Relaxed point defects in Fe5Ga (Cmmm)

Each is one defect in a periodic cell, named by the atoms that it adds and removes. Nearby atoms may have rearranged, and its site needn't be the most stable one. Unless it was free, the lattice is the bulk crystal's, which may come from another functional.

One interstitial N atom (Fe60Ga12N, net moment 157.3 μB), relaxed in r2SCAN with the lattice free:
73
Lattice="5.9738 -5.9638 6.1669 5.9738 5.9637 6.1669 -5.9738 5.9637 6.167" pbc="T T T"
Fe -0.004 0.009 3.085
Fe -1.985 2.043 3.08
Fe 1.96 2.038 3.135
Fe 3.988 -1.977 4.639
Ga 1.985 -0.013 4.637
Fe -0.011 1.957 4.636
Fe 3.988 1.952 4.648
Fe -1.985 4.036 4.623
Fe 1.987 4.024 4.627
Fe 3.988 -3.934 6.162
Fe 3.988 -0.012 6.162
Fe 1.984 2.042 6.162
Fe -1.985 2.073 6.162
Fe -0.003 3.943 6.162
Fe 3.988 3.932 6.162
Fe 5.992 -4.014 7.699
Fe 3.988 -1.977 7.685
Ga 1.985 -0.013 7.687
Ga 5.992 -0.013 7.687
Fe -0.011 1.957 7.689
Fe 3.988 1.952 7.676
Fe -1.985 4.036 7.702
Fe 1.987 4.024 7.698
Fe 5.99 4.024 7.698
Ga -3.983 5.958 7.735
Ga 0.012 5.958 7.735
Ga 3.988 5.975 7.692
Fe 5.973 -2.048 9.239
Fe -0.004 0.009 9.24
Fe 3.988 -0.035 9.188
Fe 7.981 0.009 9.24
Fe -1.985 2.043 9.245
Fe 1.96 2.038 9.19
Fe 6.017 2.038 9.19
Fe 3.988 3.967 9.217
Fe -0.001 3.916 9.253
Fe 7.977 3.916 9.253
Fe -1.985 5.929 9.304
Fe 2.007 5.973 9.252
Fe 0.043 8.001 9.302
Fe 3.988 1.967 10.503
Ga 1.991 -0.005 10.757
Ga 5.986 -0.005 10.757
Ga 9.962 0.012 10.8
Fe 7.959 1.95 10.793
Fe 0.018 1.95 10.793
Fe 1.994 4.016 10.776
Fe 5.983 4.016 10.776
Ga 0.018 5.95 10.804
Ga 3.988 5.983 10.802
Fe 2.014 7.921 10.803
Fe 0.016 9.988 10.794
Fe 0.016 0.005 12.329
Fe 3.988 0.032 12.329
Fe 7.961 0.005 12.329
Fe 2.016 2.032 12.329
N 3.988 2.045 12.329
Fe 5.961 2.032 12.329
Fe 0.01 3.913 12.329
Fe 3.988 3.949 12.329
Fe 7.967 3.913 12.329
Fe 2.003 5.956 12.329
Fe 5.974 5.956 12.329
Fe 0.019 8.006 12.329
Fe 2.006 9.907 12.329
Fe 7.959 1.95 13.866
Fe 1.994 4.016 13.882
Fe 5.983 4.016 13.882
Ga 3.988 5.983 13.857
Fe 2.014 7.921 13.856
Fe 3.988 1.967 14.155
Fe 7.977 3.916 15.406
Fe 3.988 3.967 15.442
